Relaxed structures from a DFT study of amorphous TaC; melt-quenched

They can include metastable forms, forms that only their symmetry keeps from distorting, and reference structures, such as a clean host or a free molecule. Many lattices were held, and may come from another functional. Learned potentials proposed many of the starting structures, and made any amorphous part.

A cell of the glass (70 C and 70 Ta atoms), relaxed in PBEsol with its volume free:
140
Lattice="11.9249 0 0 0 11.9249 0 0 0 11.9249" pbc="T T T"
Ta 5.769 0.207 0.146
C 9.007 6.664 0.06
C 3.84 1.118 0.152
Ta 11.456 2.764 0.16
Ta 4.761 4.754 0.305
C 9.501 10.863 0.285
Ta 4.493 9.149 0.501
Ta 2.272 2.727 0.577
Ta 9.299 4.676 0.564
Ta 7.603 10.105 0.681
Ta 7.119 7.369 0.985
Ta 0.552 8.514 0.995
C 2.516 4.758 1.196
C 5.12 6.669 1.288
Ta 2.959 6.805 1.257
C 0.852 10.617 1.278
Ta 6.97 2.699 1.357
Ta 0.369 5.433 1.35
Ta 9.812 7.803 1.692
C 10.909 3.847 1.922
C 6.111 9.068 1.888
Ta 4.078 1.446 2.148
C 5.225 3.526 2.191
Ta 10.466 10.767 2.23
Ta 1.256 0.436 2.401
C 6.061 0.914 2.352
C 8.298 4.083 2.536
Ta 9.544 2.301 2.621
C 1.196 7.088 2.625
Ta 6.571 5.286 2.725
Ta 2.45 9.688 2.686
C 2.227 2.399 2.813
Ta 5.273 10.819 2.822
C 11.252 0.85 3.009
C 8.113 6.978 2.976
Ta 7.884 0.247 3.066
Ta 3.46 4.156 3.073
Ta 10 5.389 3.163
Ta 5.002 7.768 3.279
C 3.281 11.668 3.313
Ta 0.245 2.916 3.376
Ta 7.646 9.214 3.392
C 0.429 6.107 3.471
C 9.889 9.095 3.491
C 10.127 0.335 3.754
Ta 11.783 8.27 4.079
Ta 5.842 2.346 4.193
C 2.056 11.573 4.196
C 8.018 1.979 4.35
Ta 2.518 6.77 4.379
C 2.237 8.891 4.537
C 5.576 9.644 4.576
Ta 2.696 1.779 4.804
Ta 8.181 4.072 4.902
Ta 9.059 7.484 4.926
C 4.063 3.434 5.063
C 9.803 5.402 5.217
Ta 9.812 10.511 5.164
C 0.36 1.875 5.289
Ta 5.381 5.151 5.261
C 4.468 7.156 5.282
C 1.037 3.245 5.392
Ta 0.004 5.343 5.394
Ta 3.582 10.708 5.373
C 4.88 0.833 5.546
C 7.995 9.311 5.521
Ta 6.701 11.221 5.504
Ta 9.742 1.538 5.618
C 11.676 9.874 5.787
C 7.47 6.326 6.113
Ta 6.267 8.083 6.055
Ta 0.786 11.69 6.09
C 6.648 3.554 6.232
C 11.296 7.318 6.242
C 1.856 6.146 6.265
Ta 1.416 8.613 6.418
Ta 2.614 4.177 6.666
C 8.734 11.697 6.727
C 4.996 0.061 6.76
Ta 5.025 2.554 6.977
C 2.368 10.522 7.083
C 10.152 3.37 7.184
Ta 3.793 6.837 7.234
C 8.403 0.993 7.308
Ta 0.175 2.521 7.28
C 4.597 4.87 7.299
Ta 9.447 6.041 7.289
C 11.042 4.522 7.487
Ta 8.209 9.727 7.569
Ta 8.074 3.016 7.705
Ta 10.85 8.754 7.8
Ta 6.52 5.588 7.911
C 0.224 0.58 7.998
Ta 0.64 6.036 8.048
C 6.272 8.931 8.035
C 5.668 7.631 8.152
C 2.277 7.808 8.23
Ta 4.079 11.067 8.394
C 1.781 3.171 8.573
C 9.164 7.828 8.715
C 1.108 8.58 8.673
Ta 9.994 0.099 8.819
C 2.085 4.551 8.76
C 8.365 4.872 8.793
Ta 1.14 10.791 8.831
C 5.826 2.728 8.97
C 0.165 7.697 9.327
Ta 7.107 0.932 9.393
Ta 4.314 4.47 9.38
C 11.058 10.223 9.443
C 8.213 10.982 9.381
C 2.636 0.277 9.472
Ta 10.28 4.151 9.509
C 9.016 2.11 9.744
Ta 1.006 1.544 9.827
Ta 6.388 10.028 9.884
Ta 4.111 1.599 10.047
C 5.356 11.809 9.96
Ta 8.114 6.593 10.133
C 4.239 9.18 10.105
C 10.368 2.114 10.221
Ta 5.228 7.25 10.311
Ta 7.285 3.642 10.425
C 6.147 5.356 10.364
Ta 2.298 7.869 10.387
Ta 9.312 9.342 10.377
C 3.513 6.13 10.678
C 3.206 9.889 10.671
C 11.021 0.974 10.77
Ta 1.751 4.93 10.827
C 3.424 3.445 10.944
Ta 11.053 6.838 10.883
C 7.191 8.431 11.014
C 11.29 4.719 11.346
C 6.974 1.733 11.393
Ta 11.475 10.973 11.402
Ta 2.452 11.443 11.714
Ta 9.009 0.982 11.784
C 1.142 6.82 11.792
C 10.807 8.802 11.795

A cell of the glass (70 C and 70 Ta atoms), relaxed in PBEsol with its volume free:
140
Lattice="11.934 0 0 0 11.934 0 0 0 11.934" pbc="T T T"
C 8.339 8.142 0.029
Ta 10.475 8.264 0.167
Ta 0.714 5.766 0.286
C 10.516 6.112 0.338
C 5.8 7.482 0.319
Ta 11.845 11.147 0.425
C 3.745 0.181 0.508
Ta 10.167 3.972 0.475
Ta 7.965 2.067 0.726
C 3.137 8.919 0.792
C 4.233 1.444 0.941
C 0.445 3.853 1.173
Ta 8.565 10.936 1.218
C 6.484 3.481 1.313
Ta 5.709 11.721 1.291
Ta 2.486 2.842 1.367
Ta 5.751 5.626 1.564
Ta 11.635 1.883 1.726
C 4.089 4.31 1.729
Ta 5.008 8.706 1.688
Ta 2.641 7.085 1.756
Ta 2.311 10.636 1.841
C 7.975 5.86 1.966
C 10.553 11.886 2.007
C 2.806 4.862 2.063
C 0.55 6.839 2.102
Ta 7.876 8.011 2.128
C 6.765 9.993 2.062
C 9.627 2.842 2.236
C 1.584 0.994 2.284
C 0.393 9.936 2.293
Ta 10.325 6.385 2.568
Ta 5.226 2.45 2.722
C 10.179 4.124 2.833
Ta 10.291 9.735 2.941
Ta 7.855 3.842 3.032
C 4.263 7.051 3.016
C 7.136 6.01 3.143
Ta 0.962 4.984 3.155
C 5.168 0.258 3.297
C 6.437 9.296 3.262
Ta 9.367 1 3.418
C 9.206 7.868 3.743
Ta 0.732 8.211 3.656
Ta 0.297 11.79 3.714
C 8.574 10.95 3.757
Ta 2.929 0.984 3.965
Ta 4.128 5.019 4.027
Ta 5.799 7.534 4.24
C 2.203 10.843 4.234
C 3.746 2.933 4.252
C 6.66 2.575 4.352
C 11.604 6.363 4.415
C 2.471 9.467 4.367
C 4.903 0.252 4.675
Ta 10.283 4.645 4.942
Ta 7.949 9.201 4.861
Ta 7.012 0.056 4.977
C 2.455 5.48 4.999
C 1.244 1.472 5.07
Ta 7.995 6.121 5.11
Ta 3.118 7.665 5.149
Ta 10.51 7.975 5.471
Ta 10.068 10.993 5.507
C 9.01 0.903 5.572
Ta 2.108 3.364 5.608
C 5.729 5.776 5.582
Ta 3.892 10.578 5.631
Ta 11.177 1.907 5.8
Ta 8.175 2.805 5.774
Ta 5.12 2.21 5.918
C 0.043 3.93 5.882
C 0.102 11.839 6.045
C 4.943 8.749 6.113
Ta 0.799 5.985 6.245
Ta 0.99 9.957 6.197
C 8.546 7.757 6.419
C 8.77 4.601 6.686
Ta 3.932 5.351 7.002
C 10.963 9.564 7
C 2.493 7.14 7.122
Ta 6.469 7.538 7.115
C 6.036 0.599 7.165
Ta 1.843 0.837 7.173
Ta 6.627 4.673 7.222
Ta 6.163 10.273 7.307
C 2.679 10.781 7.395
Ta 8.377 0.515 7.582
Ta 9.562 6.292 7.628
C 4.864 3.527 7.68
C 2.075 4.547 7.694
Ta 8.918 9.515 7.654
C 10.488 2.124 7.763
Ta 3.421 8.825 7.966
Ta 11.146 11.686 8.024
Ta 0.134 3.804 8.134
C 11.68 6.202 8.224
C 5.532 6.142 8.463
C 6.499 0.178 8.558
Ta 4.257 11.88 8.588
C 7.039 8.894 8.707
C 9.855 1.415 8.815
Ta 11.422 8.465 8.826
Ta 6.073 2.286 8.919
Ta 3.131 3.124 8.928
Ta 8.972 3.551 8.929
C 1.255 2.045 9.007
C 0.831 0.7 9.124
Ta 1.735 6.401 9.066
C 1.63 8.508 9.179
C 4.864 9.923 9.341
Ta 1.508 10.613 9.294
C 8.729 5.753 9.599
Ta 8.494 7.91 9.814
Ta 5.337 7.773 9.881
C 4.413 1.592 9.992
Ta 6.644 5.099 9.984
Ta 10.84 5.729 10.121
Ta 6.872 10.619 10.087
C 10.778 3.586 10.167
Ta 9.805 10.615 10.325
C 7.237 3.016 10.577
C 3.482 7.09 10.605
Ta 2.445 0.899 10.777
C 11.575 9.611 10.766
Ta 10.252 1.475 10.86
Ta 0.769 3.186 11.005
C 2.876 3.323 11.158
C 8.228 3.812 11.218
C 8.48 0.313 11.251
C 2.481 6.548 11.299
Ta 1.485 8.628 11.322
Ta 3.925 10.357 11.278
C 6.108 6.416 11.443
C 8.493 9.443 11.434
C 1.856 10.794 11.474
C 0.247 1.22 11.676
Ta 4.97 3.014 11.687
C 7.198 0.155 11.828
Ta 8.413 6.051 11.885

A cell of the glass (70 C and 70 Ta atoms), relaxed in PBEsol with its volume free:
140
Lattice="11.9224 0 0 0 11.9224 0 0 0 11.9224" pbc="T T T"
C 3.395 9.158 0.043
C 9.472 7.937 0.233
Ta 11.647 8.274 0.219
Ta 4.628 2.774 0.312
Ta 1.532 10.518 0.348
C 10.06 2.467 0.57
C 4.225 10.181 0.619
C 11.819 6.033 0.75
Ta 2.067 6.368 0.726
Ta 6.478 10.556 0.724
C 3.237 4.496 0.864
Ta 7.059 4.511 0.861
Ta 1.98 1.369 1.047
Ta 11.889 3.867 1.025
C 5.966 6.319 1.09
Ta 9.633 5.988 1.243
C 10.48 1.443 1.424
Ta 4.956 8.24 1.547
Ta 9.059 11.766 1.682
C 1.271 8.189 1.774
C 7.038 8.839 1.877
C 3.854 1.337 1.996
Ta 6.28 1.392 2.068
C 5.609 3.455 2.097
Ta 9.263 8.894 2.217
C 1.58 11.558 2.349
Ta 4.555 5.311 2.359
C 0.848 2.543 2.572
Ta 9.188 2.716 2.613
C 8.217 4.793 2.616
C 10.589 10.593 2.553
Ta 3.581 10.872 2.659
Ta 2.058 4.328 2.901
Ta 0.038 6.375 2.887
Ta 11.653 0.64 3.014
Ta 7.103 6.943 3.059
C 9.862 6.921 3.078
Ta 0.593 9.726 3.145
C 4.471 0.891 3.166
C 8.026 0.769 3.289
C 4.965 7.349 3.39
Ta 2.722 7.578 3.36
Ta 7.199 10.633 3.525
C 7.427 1.942 3.823
Ta 6.679 3.864 3.823
Ta 2.494 1.678 3.856
C 3.223 5.571 4.204
C 8.354 8.635 4.151
C 2.759 9.586 4.2
C 10.305 1.713 4.337
Ta 9.16 5.231 4.517
C 0.786 7.828 4.455
Ta 11.66 3.429 4.554
Ta 4.956 9.155 4.583
C 7.086 8.816 4.673
C 0.936 0.756 4.914
C 0.281 11.384 4.879
Ta 5.059 0.179 5.041
C 1.761 3.569 5.019
C 11.243 5.473 4.995
C 7.131 5.921 5.021
Ta 10.528 7.63 4.99
Ta 5.031 6.272 5.223
Ta 3.775 3.877 5.417
Ta 1.379 5.802 5.431
Ta 8.72 2.43 5.475
Ta 2.402 11.276 5.636
C 6.954 11.59 5.714
C 3.655 1.65 5.762
C 0.709 7.922 5.878
Ta 11.016 0.866 6.183
Ta 7.954 7.626 6.214
Ta 2.865 8.496 6.239
C 9.721 9.185 6.174
Ta 11.738 9.906 6.291
C 4.215 10.449 6.345
C 5.109 7.979 6.426
C 9.008 4.187 6.521
C 4.791 1.794 6.595
Ta 8.747 11.003 6.576
Ta 1.745 2.12 6.729
C 11.637 2.784 6.734
Ta 6.88 4.628 6.688
C 9.05 1.193 7.121
C 4.512 5.074 7.092
Ta 6.746 1.416 7.299
Ta 10.123 5.728 7.409
C 6.09 8.421 7.396
Ta 6.015 10.502 7.419
C 2.031 0.176 7.597
C 10.851 11.064 7.744
Ta 0.659 7.663 7.935
C 0.306 5.556 8.077
Ta 4.525 3.304 8.215
Ta 4.837 6.901 8.23
C 8.684 7.145 8.211
Ta 2.467 5.451 8.316
C 2.828 7.994 8.342
Ta 9.922 8.991 8.329
Ta 8.897 3.053 8.399
C 6.716 3.338 8.416
Ta 3.11 10.448 8.364
C 8.142 10.377 8.498
C 2.279 3.15 8.634
Ta 0.147 3.506 8.703
Ta 9.533 0.21 9.037
Ta 7.238 8.362 9.155
C 4.929 11.148 9.163
C 7.597 1.431 9.316
C 9.354 4.98 9.273
Ta 1.8 1.02 9.545
C 11.675 1.283 9.536
C 10.52 2.099 9.637
Ta 0.108 10.327 9.585
Ta 7.161 5.086 9.664
C 11.632 8.08 9.882
Ta 6.857 11.48 9.952
C 5.985 6.922 10.067
C 4.801 3.883 10.232
Ta 9.591 6.904 10.21
C 2.149 10.711 10.235
Ta 2.161 8.241 10.343
C 2.424 5.896 10.429
Ta 0.282 5.939 10.474
Ta 2.358 3.728 10.79
C 0.193 3.811 10.839
C 5.977 3.935 11.042
Ta 9.964 3.895 10.975
C 7.104 9.551 10.957
Ta 4.103 11.753 11.011
C 3.074 1.68 11.127
Ta 9.334 9.89 11.11
Ta 4.624 5.84 11.31
C 8.883 0.029 11.365
Ta 7.854 1.865 11.364
Ta 11.044 0.59 11.498
C 11.412 10.419 11.681
C 5.994 0.731 11.827
C 3.642 7.78 11.807
Ta 7.323 7.658 11.917
